Relaxed structures: amorphous Sc0.7Y0.3O0.91N0.39 on 4H-SiC

The learned potential PET-MAD made the insulator by melting and quenching. DFT then relaxed each cell, the stacks only partly.

A periodic stack with two interfaces, and hydrogen caps where the channel is cut (C120H24N20O48Sc31Si120Y13), relaxed in r2SCAN:
376
Lattice="9.2284 5.328 0 -9.2284 5.328 0 0 0 45.9975" pbc="T T T"
Si -6.132 5.328 0.003
Si -0.022 5.331 0.018
Si 3.053 5.35 0.003
Si 6.151 5.374 0.021
Si -4.618 7.981 0.005
Si -0.009 0.022 0.339
C -3.088 1.806 0.624
C -4.607 4.442 0.606
C 1.528 4.438 0.622
C 7.68 4.443 0.627
C -1.554 4.467 0.643
C 4.608 4.462 0.612
C -3.068 7.112 0.632
C -0.016 7.119 0.589
C 3.042 7.126 0.581
C 1.531 9.747 0.556
C -0.037 1.794 0.658
C -6.16 7.089 0.659
Si -3.085 1.787 2.5
Si -4.604 4.441 2.492
Si -1.547 4.447 2.512
Si 1.541 4.439 2.503
Si 4.608 4.447 2.502
Si 7.684 4.437 2.549
Si -6.147 7.102 2.516
Si -3.072 7.097 2.505
Si 0 7.102 2.489
Si 3.067 7.107 2.48
Si 1.543 9.756 2.524
Si -0.009 1.785 2.554
C -1.538 0.888 3.142
C 1.538 0.888 3.142
C -6.152 3.552 3.142
C -3.076 3.552 3.142
C 0 3.552 3.142
C 3.076 3.552 3.142
C 6.152 3.552 3.142
C -4.614 6.216 3.142
C -1.538 6.216 3.142
C 1.538 6.216 3.142
C 4.614 6.216 3.142
C 0 8.88 3.142
Si -1.538 0.888 5.036
Si 1.538 0.888 5.036
Si -6.152 3.552 5.036
Si -3.076 3.552 5.036
Si 0 3.552 5.036
Si 3.076 3.552 5.036
Si 6.152 3.552 5.036
Si -4.614 6.216 5.036
Si -1.538 6.216 5.036
Si 1.538 6.216 5.036
Si 4.614 6.216 5.036
Si 0 8.88 5.036
C -3.076 1.776 5.666
C 0 1.776 5.666
C 3.076 1.776 5.666
C -7.69 4.44 5.666
C -4.614 4.44 5.666
C -1.538 4.44 5.666
C 1.538 4.44 5.666
C 4.614 4.44 5.666
C 7.69 4.44 5.666
C -3.076 7.104 5.666
C 0 7.104 5.666
C 3.076 7.104 5.666
Si -3.076 1.776 7.554
Si 0 1.776 7.554
Si 3.076 1.776 7.554
Si -7.69 4.44 7.554
Si -4.614 4.44 7.554
Si -1.538 4.44 7.554
Si 1.538 4.44 7.554
Si 4.614 4.44 7.554
Si 7.69 4.44 7.554
Si -3.076 7.104 7.554
Si 0 7.104 7.554
Si 3.076 7.104 7.554
C 0 0 8.178
C -4.614 2.664 8.178
C -1.538 2.664 8.178
C 1.538 2.664 8.178
C 4.614 2.664 8.178
C -6.152 5.328 8.178
C -3.076 5.328 8.178
C 0 5.328 8.178
C 3.076 5.328 8.178
C 6.152 5.328 8.178
C -1.538 7.992 8.178
C 1.538 7.992 8.178
Si 0 0 10.071
Si -4.614 2.664 10.071
Si -1.538 2.664 10.071
Si 1.538 2.664 10.071
Si 4.614 2.664 10.071
Si -6.152 5.328 10.071
Si -3.076 5.328 10.071
Si 0 5.328 10.071
Si 3.076 5.328 10.071
Si 6.152 5.328 10.071
Si -1.538 7.992 10.071
Si 1.538 7.992 10.071
C -3.076 1.776 10.702
C 0 1.776 10.702
C 3.076 1.776 10.702
C -7.69 4.44 10.702
C -4.614 4.44 10.702
C -1.538 4.44 10.702
C 1.538 4.44 10.702
C 4.614 4.44 10.702
C 7.69 4.44 10.702
C -3.076 7.104 10.702
C 0 7.104 10.702
C 3.076 7.104 10.702
H -3.076 1.776 11.772
H 0 1.776 11.772
H 3.076 1.776 11.772
H -7.69 4.44 11.772
H -4.614 4.44 11.772
H -1.538 4.44 11.772
H 1.538 4.44 11.772
H 4.614 4.44 11.772
H 7.69 4.44 11.772
H -3.076 7.104 11.772
H 0 7.104 11.772
H 3.076 7.104 11.772
H -3.076 1.776 15.632
H 0 1.776 15.632
H 3.076 1.776 15.632
H -7.69 4.44 15.632
H -4.614 4.44 15.632
H -1.538 4.44 15.632
H 1.538 4.44 15.632
H 4.614 4.44 15.632
H 7.69 4.44 15.632
H -3.076 7.104 15.632
H 0 7.104 15.632
H 3.076 7.104 15.632
C -3.076 1.776 16.702
C 0 1.776 16.702
C 3.076 1.776 16.702
C -7.69 4.44 16.702
C -4.614 4.44 16.702
C -1.538 4.44 16.702
C 1.538 4.44 16.702
C 4.614 4.44 16.702
C 7.69 4.44 16.702
C -3.076 7.104 16.702
C 0 7.104 16.702
C 3.076 7.104 16.702
Si 0 0 17.333
Si -4.614 2.664 17.333
Si -1.538 2.664 17.333
Si 1.538 2.664 17.333
Si 4.614 2.664 17.333
Si -6.152 5.328 17.333
Si -3.076 5.328 17.333
Si 0 5.328 17.333
Si 3.076 5.328 17.333
Si 6.152 5.328 17.333
Si -1.538 7.992 17.333
Si 1.538 7.992 17.333
C 0 0 19.227
C -4.614 2.664 19.227
C -1.538 2.664 19.227
C 1.538 2.664 19.227
C 4.614 2.664 19.227
C -6.152 5.328 19.227
C -3.076 5.328 19.227
C 0 5.328 19.227
C 3.076 5.328 19.227
C 6.152 5.328 19.227
C -1.538 7.992 19.227
C 1.538 7.992 19.227
Si -3.076 1.776 19.85
Si 0 1.776 19.85
Si 3.076 1.776 19.85
Si -7.69 4.44 19.85
Si -4.614 4.44 19.85
Si -1.538 4.44 19.85
Si 1.538 4.44 19.85
Si 4.614 4.44 19.85
Si 7.69 4.44 19.85
Si -3.076 7.104 19.85
Si 0 7.104 19.85
Si 3.076 7.104 19.85
C -3.076 1.776 21.738
C 0 1.776 21.738
C 3.076 1.776 21.738
C -7.69 4.44 21.738
C -4.614 4.44 21.738
C -1.538 4.44 21.738
C 1.538 4.44 21.738
C 4.614 4.44 21.738
C 7.69 4.44 21.738
C -3.076 7.104 21.738
C 0 7.104 21.738
C 3.076 7.104 21.738
Si -1.538 0.888 22.369
Si 1.538 0.888 22.369
Si -6.152 3.552 22.369
Si -3.076 3.552 22.369
Si 0 3.552 22.369
Si 3.076 3.552 22.369
Si 6.152 3.552 22.369
Si -4.614 6.216 22.369
Si -1.538 6.216 22.369
Si 1.538 6.216 22.369
Si 4.614 6.216 22.369
Si 0 8.88 22.369
C -1.538 0.888 24.262
C 1.538 0.888 24.262
C -6.152 3.552 24.262
C -3.076 3.552 24.262
C 0 3.552 24.262
C 3.076 3.552 24.262
C 6.152 3.552 24.262
C -4.614 6.216 24.262
C -1.538 6.216 24.262
C 1.538 6.216 24.262
C 4.614 6.216 24.262
C 0 8.88 24.262
Si 4.62 4.449 24.835
Si -3.073 1.775 24.882
Si -0.012 1.766 24.894
Si -4.62 4.425 24.94
Si -1.54 4.437 24.883
Si 1.53 4.446 24.888
Si -6.155 7.092 24.861
Si -3.061 7.1 24.853
Si 0 7.107 24.905
Si 3.076 7.094 24.907
Si -1.516 9.766 24.902
Si -7.681 4.434 24.963
C -1.548 4.443 26.746
C 4.658 4.435 26.73
C 6.155 7.079 26.744
C -0.024 1.75 26.757
C 1.531 4.429 26.765
C 3.09 7.042 26.789
C -6.145 7.085 26.798
C -3.043 7.091 26.786
C -0.005 7.089 26.796
C -1.486 9.747 26.778
C -7.655 4.42 26.899
C -4.611 4.405 26.864
Si -4.59 7.982 27.004
Si 1.491 2.644 27.32
Si 6.23 5.313 27.339
Si -1.563 2.669 27.378
Si 3.102 5.246 27.438
Si -3.069 5.307 27.416
Si -0.025 5.304 27.382
Si 1.562 7.919 27.433
Si 4.624 7.908 27.436
Si -1.507 8.008 27.466
Si -9.205 5.331 27.551
Si -6.114 5.329 27.648
O 1.476 2.56 28.917
O -1.66 2.794 28.976
O -0.088 5.312 29.044
O 6.299 5.261 28.959
O -3.044 5.453 29.043
N 3.239 4.978 29.125
O 1.582 7.675 29.067
O 4.64 7.719 29.079
O -1.558 8.015 29.119
N -0.019 0.039 29.264
N -6.023 5.471 29.355
Sc 1.571 5.712 30.103
Y 3.245 2.828 30.181
Sc 4.835 5.809 30.186
Sc 7.71 4.525 30.337
Y -0.203 2.293 30.354
Y -4.36 4.164 30.368
Y 1.597 9.392 30.417
Y -1.6 6.185 30.492
O 5.023 3.825 31.017
O 1.507 3.736 31.129
O -1.609 0.983 31.464
O -5.978 3.668 31.843
N -2.61 4.326 31.835
O -0.135 9.402 31.828
N 1.198 6.47 31.922
N 4.807 6.401 32.138
O -2.01 7.313 32.34
Sc -2.815 2.271 32.626
Sc 0.972 4.488 32.957
Sc 2.981 6.784 33.002
Y 5.085 4.28 33.122
Sc -0.446 0.387 33.187
Sc -2.715 5.769 33.342
N -0.004 2.506 33.497
Y -0.019 7.692 33.48
Sc -6.015 4.477 33.707
N -4.825 6.282 33.686
N 2.881 4.683 33.895
O -0.556 5.506 33.906
N -7.898 5.205 34.116
O 6.999 5.171 34.057
O 2.346 7.999 34.409
O -3.183 2.578 34.547
Y 1.897 1.898 34.779
Y -1.265 3.653 35.088
O -2.534 5.549 35.629
Sc -4.424 6.262 35.631
Sc 6.42 6.218 35.706
O -0.12 7.991 35.726
O -5.587 4.667 35.912
Y 1.395 9.474 36.142
Y 2.952 4.686 36.162
N 3.637 2.515 36.392
O 0.523 4.163 36.482
O -1.527 2.081 36.617
O 1.102 1.018 36.742
N 5.075 5.069 36.732
Y -0.674 6.362 36.986
Sc -4.898 3.697 37.575
Sc 0.027 2.618 37.752
O 3.435 7.329 37.775
Sc -3.821 8.341 37.784
Sc -6.492 6.716 38.002
O -2.092 7.468 38.073
O -6.437 4.556 38.564
Sc 4.758 5.912 38.64
O 1.742 2.841 39.025
O -0.835 3.773 39.121
N 0.403 6.691 39.126
N -4.817 6.891 39.088
O -3.8 3.926 39.189
O 6.491 6.564 39.327
O 5.542 4.173 39.381
Sc 2.305 7.425 39.542
N 2.92 5.47 39.804
Sc 0.879 4.705 39.891
Sc -1.288 7.463 40.001
Sc -2.28 2.92 40.228
Sc -5.114 5.05 40.169
Y 3.8 3.333 40.379
Sc 6.792 5.119 40.864
O -0.796 9.122 41.057
N 3.234 8.685 41.522
O -1.661 1.419 41.661
O 0.242 4.279 41.791
O 5.769 3.522 41.903
O -2.97 3.757 42.04
O -4.838 6.183 41.992
N -1.394 6.611 41.968
O 4.9 6.09 42.129
O 3.007 3.518 42.35
Sc 3.233 7.146 42.849
Sc -0.287 8.098 42.783
Sc -1.39 4.718 42.913
Sc -4.749 4.355 43.017
Sc -3.159 7.162 42.954
Sc -2.864 1.847 43.167
Sc 4.698 4.455 43.316
Sc 1.45 4.215 43.378
Sc -6.198 7.058 43.374
O 1.414 7.894 44.182
N 4.563 7.982 44.202
N 1.423 2.493 44.333
O -3.044 5.393 44.29
O 3.007 5.38 44.327
N -4.596 7.928 44.329
O -1.592 8.106 44.323
O -1.565 2.849 44.374
O -6.102 5.272 44.374
O -0.022 5.305 44.384
O 6.224 5.413 44.395
Si 1.499 7.952 45.839
Si 4.591 7.998 45.9
Si 1.526 2.629 45.987
Si -1.564 2.718 45.986
Si -3.078 5.35 45.954
Si -1.557 7.994 45.962

A periodic stack with two interfaces, and hydrogen caps where the channel is cut (C120H24N20O48Sc31Si120Y13), relaxed in r2SCAN:
376
Lattice="9.2284 5.328 0 -9.2284 5.328 0 0 0 46.3666" pbc="T T T"
Si 3.063 5.332 0.041
Si 6.185 5.388 0.04
Si -1.45 8.041 0.043
Si -3.031 5.375 0.069
Si 0.003 0.033 0.328
C -7.665 4.443 0.51
C -6.136 7.102 0.537
C -0.02 1.815 0.598
C -4.598 4.446 0.591
C 1.534 4.43 0.606
C 4.633 4.459 0.609
C 0.03 7.1 0.638
C 3.071 7.115 0.622
C -3.038 7.159 0.624
C -3.083 1.802 0.667
C -1.527 4.464 0.656
C 7.703 4.475 0.689
Si -3.083 1.785 2.526
Si -0.006 1.79 2.532
Si -7.68 4.436 2.516
Si -4.611 4.442 2.492
Si -1.535 4.446 2.514
Si 1.537 4.436 2.488
Si 4.613 4.44 2.504
Si -6.143 7.104 2.462
Si -3.07 7.112 2.51
Si 0.009 7.09 2.506
Si 3.072 7.102 2.507
Si 7.686 4.444 2.572
C -1.538 0.888 3.142
C 1.538 0.888 3.142
C -6.152 3.552 3.142
C -3.076 3.552 3.142
C 0 3.552 3.142
C 3.076 3.552 3.142
C 6.152 3.552 3.142
C -4.614 6.216 3.142
C -1.538 6.216 3.142
C 1.538 6.216 3.142
C 4.614 6.216 3.142
C 0 8.88 3.142
Si -1.538 0.888 5.036
Si 1.538 0.888 5.036
Si -6.152 3.552 5.036
Si -3.076 3.552 5.036
Si 0 3.552 5.036
Si 3.076 3.552 5.036
Si 6.152 3.552 5.036
Si -4.614 6.216 5.036
Si -1.538 6.216 5.036
Si 1.538 6.216 5.036
Si 4.614 6.216 5.036
Si 0 8.88 5.036
C -3.076 1.776 5.666
C 0 1.776 5.666
C 3.076 1.776 5.666
C -7.69 4.44 5.666
C -4.614 4.44 5.666
C -1.538 4.44 5.666
C 1.538 4.44 5.666
C 4.614 4.44 5.666
C 7.69 4.44 5.666
C -3.076 7.104 5.666
C 0 7.104 5.666
C 3.076 7.104 5.666
Si -3.076 1.776 7.554
Si 0 1.776 7.554
Si 3.076 1.776 7.554
Si -7.69 4.44 7.554
Si -4.614 4.44 7.554
Si -1.538 4.44 7.554
Si 1.538 4.44 7.554
Si 4.614 4.44 7.554
Si 7.69 4.44 7.554
Si -3.076 7.104 7.554
Si 0 7.104 7.554
Si 3.076 7.104 7.554
C 0 0 8.178
C -4.614 2.664 8.178
C -1.538 2.664 8.178
C 1.538 2.664 8.178
C 4.614 2.664 8.178
C -6.152 5.328 8.178
C -3.076 5.328 8.178
C 0 5.328 8.178
C 3.076 5.328 8.178
C 6.152 5.328 8.178
C -1.538 7.992 8.178
C 1.538 7.992 8.178
Si 0 0 10.071
Si -4.614 2.664 10.071
Si -1.538 2.664 10.071
Si 1.538 2.664 10.071
Si 4.614 2.664 10.071
Si -6.152 5.328 10.071
Si -3.076 5.328 10.071
Si 0 5.328 10.071
Si 3.076 5.328 10.071
Si 6.152 5.328 10.071
Si -1.538 7.992 10.071
Si 1.538 7.992 10.071
C -3.076 1.776 10.702
C 0 1.776 10.702
C 3.076 1.776 10.702
C -7.69 4.44 10.702
C -4.614 4.44 10.702
C -1.538 4.44 10.702
C 1.538 4.44 10.702
C 4.614 4.44 10.702
C 7.69 4.44 10.702
C -3.076 7.104 10.702
C 0 7.104 10.702
C 3.076 7.104 10.702
H -3.076 1.776 11.772
H 0 1.776 11.772
H 3.076 1.776 11.772
H -7.69 4.44 11.772
H -4.614 4.44 11.772
H -1.538 4.44 11.772
H 1.538 4.44 11.772
H 4.614 4.44 11.772
H 7.69 4.44 11.772
H -3.076 7.104 11.772
H 0 7.104 11.772
H 3.076 7.104 11.772
H -3.076 1.776 15.632
H 0 1.776 15.632
H 3.076 1.776 15.632
H -7.69 4.44 15.632
H -4.614 4.44 15.632
H -1.538 4.44 15.632
H 1.538 4.44 15.632
H 4.614 4.44 15.632
H 7.69 4.44 15.632
H -3.076 7.104 15.632
H 0 7.104 15.632
H 3.076 7.104 15.632
C -3.076 1.776 16.702
C 0 1.776 16.702
C 3.076 1.776 16.702
C -7.69 4.44 16.702
C -4.614 4.44 16.702
C -1.538 4.44 16.702
C 1.538 4.44 16.702
C 4.614 4.44 16.702
C 7.69 4.44 16.702
C -3.076 7.104 16.702
C 0 7.104 16.702
C 3.076 7.104 16.702
Si 0 0 17.333
Si -4.614 2.664 17.333
Si -1.538 2.664 17.333
Si 1.538 2.664 17.333
Si 4.614 2.664 17.333
Si -6.152 5.328 17.333
Si -3.076 5.328 17.333
Si 0 5.328 17.333
Si 3.076 5.328 17.333
Si 6.152 5.328 17.333
Si -1.538 7.992 17.333
Si 1.538 7.992 17.333
C 0 0 19.227
C -4.614 2.664 19.227
C -1.538 2.664 19.227
C 1.538 2.664 19.227
C 4.614 2.664 19.227
C -6.152 5.328 19.227
C -3.076 5.328 19.227
C 0 5.328 19.227
C 3.076 5.328 19.227
C 6.152 5.328 19.227
C -1.538 7.992 19.227
C 1.538 7.992 19.227
Si -3.076 1.776 19.85
Si 0 1.776 19.85
Si 3.076 1.776 19.85
Si -7.69 4.44 19.85
Si -4.614 4.44 19.85
Si -1.538 4.44 19.85
Si 1.538 4.44 19.85
Si 4.614 4.44 19.85
Si 7.69 4.44 19.85
Si -3.076 7.104 19.85
Si 0 7.104 19.85
Si 3.076 7.104 19.85
C -3.076 1.776 21.738
C 0 1.776 21.738
C 3.076 1.776 21.738
C -7.69 4.44 21.738
C -4.614 4.44 21.738
C -1.538 4.44 21.738
C 1.538 4.44 21.738
C 4.614 4.44 21.738
C 7.69 4.44 21.738
C -3.076 7.104 21.738
C 0 7.104 21.738
C 3.076 7.104 21.738
Si -1.538 0.888 22.369
Si 1.538 0.888 22.369
Si -6.152 3.552 22.369
Si -3.076 3.552 22.369
Si 0 3.552 22.369
Si 3.076 3.552 22.369
Si 6.152 3.552 22.369
Si -4.614 6.216 22.369
Si -1.538 6.216 22.369
Si 1.538 6.216 22.369
Si 4.614 6.216 22.369
Si 0 8.88 22.369
C -1.538 0.888 24.262
C 1.538 0.888 24.262
C -6.152 3.552 24.262
C -3.076 3.552 24.262
C 0 3.552 24.262
C 3.076 3.552 24.262
C 6.152 3.552 24.262
C -4.614 6.216 24.262
C -1.538 6.216 24.262
C 1.538 6.216 24.262
C 4.614 6.216 24.262
C 0 8.88 24.262
Si 0 1.77 24.903
Si -4.628 4.432 24.881
Si -1.538 4.436 24.882
Si 1.531 4.439 24.898
Si 4.617 4.434 24.897
Si 7.691 4.447 24.884
Si -6.156 7.098 24.91
Si -3.068 7.098 24.901
Si 0 7.103 24.884
Si 3.075 7.095 24.892
Si 6.151 7.1 24.902
Si 1.535 9.765 24.903
C -1.551 4.42 26.747
C -0.002 1.757 26.798
C -4.665 4.405 26.771
C 1.507 4.436 26.8
C 4.62 4.406 26.78
C 7.686 4.458 26.754
C -6.163 7.083 26.818
C -3.053 7.07 26.816
C -0.008 7.1 26.755
C 3.066 7.06 26.791
C 6.141 7.091 26.798
C 1.52 9.743 26.792
Si -3.106 5.245 27.328
Si -1.537 2.659 27.441
Si 1.517 2.659 27.401
Si -0.053 5.348 27.415
Si 3.076 5.264 27.381
Si -4.598 7.959 27.441
Si -1.499 8.034 27.363
Si 1.515 7.954 27.432
Si 4.594 7.955 27.366
Si -0.009 10.639 27.424
Si -6.198 5.293 27.469
Si 6.152 5.305 27.451
O -3.257 5.08 28.979
O -0.193 5.397 29.041
O -1.426 8.203 29.001
N -1.505 2.695 29.127
O 1.527 2.711 29.072
O 3.146 5.206 29.052
N 1.547 7.901 29.136
O 4.54 7.925 29.081
O 0.012 10.538 29.09
N -6.254 5.26 29.226
N 6.174 5.299 29.168
N -4.55 7.902 29.15
Sc 2.971 6.902 30.045
Sc 3.086 1.836 30.062
Y -2.522 6.773 30.068
Sc -2.918 1.795 30.162
Sc -4.667 4.422 30.235
Sc 1.4 9.529 30.178
Y -0.069 3.668 30.289
Sc 4.734 4.334 30.295
Sc 7.721 4.557 30.404
O 4.404 6.133 31.387
O -4.549 6.031 31.471
O 3.378 3.278 31.586
O -3.443 3.368 31.586
O 7.386 6.211 31.584
N -2.867 8.573 31.601
O -1.318 5.946 31.821
O 2.918 8.514 31.76
N 0.049 9.375 31.971
O 0.653 2.487 32.159
Sc -4.381 7.586 32.683
Sc 4.554 7.58 32.659
Sc -1.329 7.76 32.723
Sc 2.085 3.463 33.072
Y -0.422 0.851 33.165
Y -2.549 4.653 33.247
Sc 1.416 8.864 33.323
O -2.836 6.831 33.919
O 2.078 5.299 33.983
O -3.62 2.751 34.262
O -0.814 4.191 34.264
N 3.492 2.548 34.365
N -7.807 5.147 34.494
O -0.108 7.944 34.562
Y 0.254 5.732 35.109
O 7.735 5.87 35.16
Sc -6.272 6.049 35.417
Y 3.324 4.512 35.68
Y -3.105 7.894 35.838
Sc -2.91 1.797 35.865
O -4.924 4.638 36.349
Y -0.074 9.744 36.252
N 4.626 6.025 36.825
N 1.413 4.896 36.87
O -2.336 6.27 36.929
O -2.003 3.145 37.122
O 4.412 3.074 37.056
O -7.057 6.025 37.308
N -1.993 9.032 37.465
Sc -3.18 4.628 37.615
Sc -6.216 4.197 37.829
O 1.172 8.647 37.779
Sc 0.037 4.116 38.22
Sc 5.576 4.812 38.206
Sc 2.658 6.034 38.191
Y 3.285 2.161 38.639
Sc -2.077 7.366 38.722
O -4.885 5.176 39.027
O -1.7 5.007 39.141
O 3.19 7.728 39.25
O 3.551 4.481 39.28
O 1.173 2.872 39.395
O 1.03 5.627 39.495
O -3.835 7.622 39.673
Y 0.951 8.145 40.04
N 5.978 5.598 40.229
O -1.02 7.36 40.46
Sc 1.998 4.338 40.746
Sc 0.961 1.371 40.944
Sc 5.022 3.939 40.915
Sc -4.599 5.748 40.924
Sc -1.076 5.454 40.961
Y 4.195 7.138 41.05
N 0.549 10.018 41.26
N 3.086 1.817 41.438
Sc 7.67 5.418 41.623
N -0.667 1.894 41.937
O -5.082 3.928 41.938
O 2.04 7.372 41.883
O 0.537 4.732 42.035
O 3.607 5.049 42.009
O -2.851 5.617 41.999
O 6.273 3.912 42.452
Y 1.972 9.277 42.993
Y -2.546 7.305 43.55
Sc -0.225 3.301 43.562
Sc 1.543 6.014 43.568
Sc 3.044 1.847 43.657
Sc -4.121 4.224 43.765
Sc 4.793 4.679 43.834
N -5.97 5.239 44.447
N 4.715 2.745 44.547
N 1.417 2.56 44.55
N 0 5.298 44.575
O 1.566 7.87 44.65
O -1.724 2.822 44.746
O 4.61 7.948 44.708
O 3.08 5.361 44.751
O 6.261 5.443 44.795
O -3.021 5.498 44.796
O -1.262 8.26 44.823
Si -6.091 5.329 46.197
Si 1.534 2.671 46.251
Si 4.65 2.687 46.292
Si -0.008 5.329 46.27
Si 1.533 7.951 46.305
Si -1.604 2.718 46.352
Si 4.616 7.97 46.352
